Relaxed crystal structures

ScZr3N3 (Pm-3m), relaxed in r2SCAN:
{"group": "Pm-3m", "cell": {"a": 4.562}, "sites": [["Sc", "1a", 0, 0, 0], ["Zr", "3c", 0, 0.5, 0.5], ["N", "3d", 0.5, 0, 0]]}

Na6Zr14N21 (P-3), relaxed in r2SCAN:
{"group": "P-3", "cell": {"a": 8.682, "c": 8.364}, "sites": [["Na", "6g", 0.2783, 0.8602, 0.5006], ["Zr", "6g", 0.1886, 0.2364, 0.1733], ["Zr", "6g", 0.4777, 0.0954, 0.1697], ["Zr", "2d", "1/3", "2/3", 0.1735], ["N", "1a", 0, 0, 0], ["N", "6g", 0.2865, 0.8565, 0.001], ["N", "6g", 0.1936, 0.2421, 0.7177], ["N", "6g", 0.4749, 0.0951, 0.7113], ["N", "2d", "1/3", "2/3", 0.7126]]}

K11Zr24N36 (P-31m), relaxed in r2SCAN:
{"group": "P-31m", "cell": {"a": 11.417, "c": 9.104}, "sites": [["K", "6j", 0.1584, 0.8416, 0.5], ["K", "3g", 0.5, 0, 0.5], ["K", "2d", "1/3", "2/3", 0.5], ["Zr", "6k", 0.8343, 0, 0.1579], ["Zr", "6k", 0.334, 0, 0.1558], ["Zr", "12l", 0.6674, 0.167, 0.1579], ["N", "1a", 0, 0, 0], ["N", "6i", 0.1675, 0.8325, 0], ["N", "3f", 0.5, 0, 0], ["N", "2c", "1/3", "2/3", 0], ["N", "6k", 0.8317, 0, 0.7416], ["N", "6k", 0.333, 0, 0.7363], ["N", "12l", 0.6666, 0.1667, 0.736]]}

Li12Zr26N39 (P-3), relaxed in r2SCAN:
{"group": "P-3", "cell": {"a": 11.753, "c": 7.759}, "sites": [["Li", "6g", 0.2278, 0.9244, 0.5003], ["Li", "6g", 0.4624, 0.8466, 0.5021], ["Zr", "6g", 0.1267, 0.1777, 0.1885], ["Zr", "6g", 0.3598, 0.1028, 0.1817], ["Zr", "6g", 0.5907, 0.0257, 0.1853], ["Zr", "6g", 0.2826, 0.7956, 0.1866], ["Zr", "2d", "2/3", "1/3", 0.1834], ["N", "1a", 0, 0, 0], ["N", "6g", 0.232, 0.9228, 0.0003], ["N", "6g", 0.4609, 0.8459, 0.0023], ["N", "6g", 0.1313, 0.184, 0.694], ["N", "6g", 0.3581, 0.1023, 0.687], ["N", "6g", 0.5887, 0.0252, 0.6885], ["N", "6g", 0.2825, 0.7944, 0.6895], ["N", "2d", "2/3", "1/3", 0.687]]}

K11Zr26N39 (P-1), relaxed in r2SCAN:
{"group": "P-1", "cell": {"a": 11.887, "b": 11.879, "c": 9.146, "alpha": 89.86, "beta": 89.95, "gamma": 120.06}, "sites": [["K", "2i", 0.3368, 0.8877, 0.5006], ["K", "2i", 0.5914, 0.817, 0.5008], ["K", "2i", 0.8451, 0.7836, 0.4995], ["K", "2i", 0.0394, 0.6668, 0.5005], ["K", "2i", 0.268, 0.5721, 0.5013], ["K", "1h", 0.5, 0.5, 0.5], ["Zr", "2i", 0.0113, 0.217, 0.1555], ["Zr", "2i", 0.2433, 0.1396, 0.1554], ["Zr", "2i", 0.4752, 0.064, 0.156], ["Zr", "2i", 0.7059, 0.9871, 0.1577], ["Zr", "2i", 0.9361, 0.9106, 0.157], ["Zr", "2i", 0.1666, 0.8338, 0.158], ["Zr", "2i", 0.3974, 0.7559, 0.159], ["Zr", "2i", 0.6276, 0.6781, 0.1566], ["Zr", "2i", 0.8581, 0.6022, 0.1559], ["Zr", "2i", 0.0889, 0.5254, 0.1583], ["Zr", "2i", 0.3189, 0.4469, 0.1592], ["Zr", "2i", 0.5504, 0.3708, 0.1563], ["Zr", "2i", 0.7816, 0.2951, 0.1551], ["N", "2i", 0.1169, 0.9612, 0], ["N", "2i", 0.347, 0.8841, 0.0008], ["N", "2i", 0.5752, 0.8065, 0.0008], ["N", "2i", 0.8061, 0.7282, -0.0003], ["N", "2i", 0.0386, 0.6524, 0.0005], ["N", "2i", 0.2695, 0.5771, 0.0017], ["N", "1e", 0.5, 0.5, 0], ["N", "2i", 0.0141, 0.22, 0.743], ["N", "2i", 0.2452, 0.143, 0.743], ["N", "2i", 0.4743, 0.0645, 0.7366], ["N", "2i", 0.7034, 0.9871, 0.7419], ["N", "2i", 0.936, 0.9103, 0.749], ["N", "2i", 0.1679, 0.8323, 0.7422], ["N", "2i", 0.3977, 0.7566, 0.7373], ["N", "2i", 0.6288, 0.681, 0.7375], ["N", "2i", 0.8604, 0.604, 0.7371], ["N", "2i", 0.0905, 0.5263, 0.737], ["N", "2i", 0.3215, 0.4501, 0.7381], ["N", "2i", 0.5519, 0.3729, 0.7363], ["N", "2i", 0.7827, 0.2954, 0.7362]]}

Na11Zr24N36 (P-31m), relaxed in r2SCAN:
{"group": "P-31m", "cell": {"a": 11.362, "c": 8.356}, "sites": [["Na", "6j", 0.1617, 0.8383, 0.5], ["Na", "3g", 0.5, 0, 0.5], ["Na", "2d", "1/3", "2/3", 0.5], ["Zr", "6k", 0.8347, 0, 0.1734], ["Zr", "6k", 0.3341, 0, 0.1695], ["Zr", "12l", 0.6676, 0.1671, 0.1722], ["N", "1a", 0, 0, 0], ["N", "6i", 0.1676, 0.8324, 0], ["N", "3f", 0.5, 0, 0], ["N", "2c", "1/3", "2/3", 0], ["N", "6k", 0.8306, 0, 0.7176], ["N", "6k", 0.3327, 0, 0.7112], ["N", "12l", 0.6662, 0.1668, 0.7116]]}

Na11Zr24N36 (Cm), relaxed in r2SCAN:
{"group": "Cm", "cell": {"a": 11.349, "b": 19.673, "c": 8.94, "beta": 106.1}, "sites": [["Na", "2a", 0.5825, 0, 0.497], ["Na", "4b", 0.0839, 0.1552, 0.4996], ["Na", "4b", 0.0828, 0.3323, 0.4985], ["Na", "4b", 0.3241, 0.079, 0.4983], ["Na", "4b", 0.333, 0.2496, 0.4982], ["Na", "4b", 0.341, 0.4202, 0.4955], ["Zr", "2a", 0.8502, 0, 0.1822], ["Zr", "2a", 0.348, 0, 0.1781], ["Zr", "4b", 0.8479, 0.1671, 0.1809], ["Zr", "4b", 0.8483, 0.3338, 0.1827], ["Zr", "4b", 0.0975, 0.0823, 0.1802], ["Zr", "4b", 0.0982, 0.2495, 0.1836], ["Zr", "4b", 0.0992, 0.4165, 0.1826], ["Zr", "2a", 0.1065, 0, 0.8339], ["Zr", "2a", 0.6074, 0, 0.8479], ["Zr", "4b", 0.1079, 0.1671, 0.8491], ["Zr", "4b", 0.1074, 0.3336, 0.8486], ["Zr", "4b", 0.3579, 0.0835, 0.8486], ["Zr", "4b", 0.3577, 0.25, 0.8486], ["Zr", "4b", 0.3574, 0.4166, 0.8475], ["N", "2a", -0.0216, 0, 0.016], ["N", "2a", 0.4809, 0, 0.0177], ["N", "4b", -0.0208, 0.1673, 0.0173], ["N", "4b", -0.0203, 0.3333, 0.0187], ["N", "4b", 0.2298, 0.0837, 0.0152], ["N", "4b", 0.2289, 0.2496, 0.0181], ["N", "4b", 0.228, 0.4164, 0.0167], ["N", "2a", 0.2081, 0, 0.29], ["N", "2a", 0.7081, 0, 0.2984], ["N", "4b", 0.2067, 0.1658, 0.2982], ["N", "4b", 0.2072, 0.3331, 0.2988], ["N", "4b", 0.4573, 0.0831, 0.2976], ["N", "4b", 0.4568, 0.2498, 0.2984], ["N", "4b", 0.4545, 0.4156, 0.2909], ["N", "2a", 0.7513, 0, 0.7364], ["N", "2a", 0.2554, 0, 0.7379], ["N", "4b", 0.751, 0.1669, 0.7378], ["N", "4b", 0.7514, 0.3331, 0.7371], ["N", "4b", 0.0002, 0.0849, 0.7373], ["N", "4b", 0.001, 0.2504, 0.7379], ["N", "4b", 0.0013, 0.4167, 0.736]]}

Na11Zr24N36 (Pmmm), relaxed in r2SCAN:
{"group": "Pmmm", "cell": {"a": 9.775, "b": 10.055, "c": 8.985}, "sites": [["Na", "1c", 0, 0, 0.5], ["Na", "2i", 0.3302, 0, 0], ["Na", "2j", 0.3307, 0, 0.5], ["Na", "2t", 0.5, 0.5, 0.2506], ["Na", "4x", 0.1666, 0.5, 0.2502], ["Zr", "2m", 0, 0.3375, 0], ["Zr", "2n", 0, 0.3354, 0.5], ["Zr", "4y", 0.3337, 0.3381, 0], ["Zr", "4z", 0.3322, 0.3364, 0.5], ["Zr", "4v", 0.5, 0.1629, 0.2499], ["Zr", "8A", 0.1649, 0.1606, 0.2447], ["N", "2q", 0, 0, 0.2478], ["N", "4w", 0.3324, 0, 0.249], ["N", "1f", 0.5, 0.5, 0], ["N", "1h", 0.5, 0.5, 0.5], ["N", "2k", 0.167, 0.5, 0], ["N", "2l", 0.167, 0.5, 0.5], ["N", "4u", 0, 0.305, 0.2487], ["N", "8A", 0.3336, 0.3052, 0.2499], ["N", "2o", 0.5, 0.1942, 0], ["N", "2p", 0.5, 0.1936, 0.5], ["N", "4y", 0.1688, 0.1984, 0], ["N", "4z", 0.166, 0.1944, 0.5]]}

Li11Zr24N36 (Pmmm), relaxed in r2SCAN:
{"group": "Pmmm", "cell": {"a": 9.756, "b": 9.955, "c": 8.691}, "sites": [["Li", "1c", 0, 0, 0.5], ["Li", "2i", 0.3328, 0, 0], ["Li", "2j", 0.332, 0, 0.5], ["Li", "2t", 0.5, 0.5, 0.2509], ["Li", "4x", 0.1676, 0.5, 0.25], ["Zr", "2m", 0, 0.3394, 0], ["Zr", "2n", 0, 0.3386, 0.5], ["Zr", "4y", 0.3333, 0.3399, 0], ["Zr", "4z", 0.3327, 0.3388, 0.5], ["Zr", "4v", 0.5, 0.161, 0.2497], ["Zr", "8A", 0.165, 0.1592, 0.2476], ["N", "2q", 0, 0, 0.2606], ["N", "4w", 0.3325, 0, 0.2487], ["N", "1f", 0.5, 0.5, 0], ["N", "1h", 0.5, 0.5, 0.5], ["N", "2k", 0.167, 0.5, 0], ["N", "2l", 0.1667, 0.5, 0.5], ["N", "4u", 0, 0.3083, 0.2496], ["N", "8A", 0.3341, 0.3088, 0.2503], ["N", "2o", 0.5, 0.1906, 0], ["N", "2p", 0.5, 0.1901, 0.5], ["N", "4y", 0.1692, 0.1963, 0], ["N", "4z", 0.1669, 0.1922, 0.5]]}

Li11Zr24N36H (Pmm2), no spin, relaxed in r2SCAN:
{"group": "Pmm2", "cell": {"a": 9.773, "b": 9.941, "c": 8.709}, "sites": [["Li", "1a", 0, 0, 0.51], ["Li", "2e", 0.3329, 0, 0.0098], ["Li", "2e", 0.3307, 0, 0.5098], ["Li", "1d", 0.5, 0.5, 0.2604], ["Li", "1d", 0.5, 0.5, 0.759], ["Li", "2f", 0.1662, 0.5, 0.2599], ["Li", "2f", 0.1659, 0.5, 0.7597], ["Zr", "2g", 0, 0.3391, 0.0097], ["Zr", "2g", 0, 0.3381, 0.5096], ["Zr", "4i", 0.3337, 0.3399, 0.0077], ["Zr", "4i", 0.3333, 0.3388, 0.5119], ["Zr", "2h", 0.5, 0.1611, 0.2595], ["Zr", "2h", 0.5, 0.1606, 0.76], ["Zr", "4i", 0.1712, 0.166, 0.2582], ["Zr", "4i", 0.1649, 0.1594, 0.7622], ["N", "1a", 0, 0, 0.2533], ["N", "1a", 0, 0, 0.7492], ["N", "2e", 0.3338, 0, 0.2589], ["N", "2e", 0.3328, 0, 0.761], ["N", "1d", 0.5, 0.5, 0.0089], ["N", "1d", 0.5, 0.5, 0.5103], ["N", "2f", 0.1669, 0.5, 0.0089], ["N", "2f", 0.1665, 0.5, 0.5106], ["N", "2g", 0, 0.3097, 0.2597], ["N", "2g", 0, 0.3078, 0.76], ["N", "4i", 0.334, 0.3097, 0.26], ["N", "4i", 0.3334, 0.3087, 0.7593], ["N", "2h", 0.5, 0.1912, 0.0095], ["N", "2h", 0.5, 0.1912, 0.51], ["N", "4i", 0.1692, 0.1953, 0.0104], ["N", "4i", 0.1667, 0.1902, 0.5084], ["H", "1a", 0, 0, 0.1342]]}
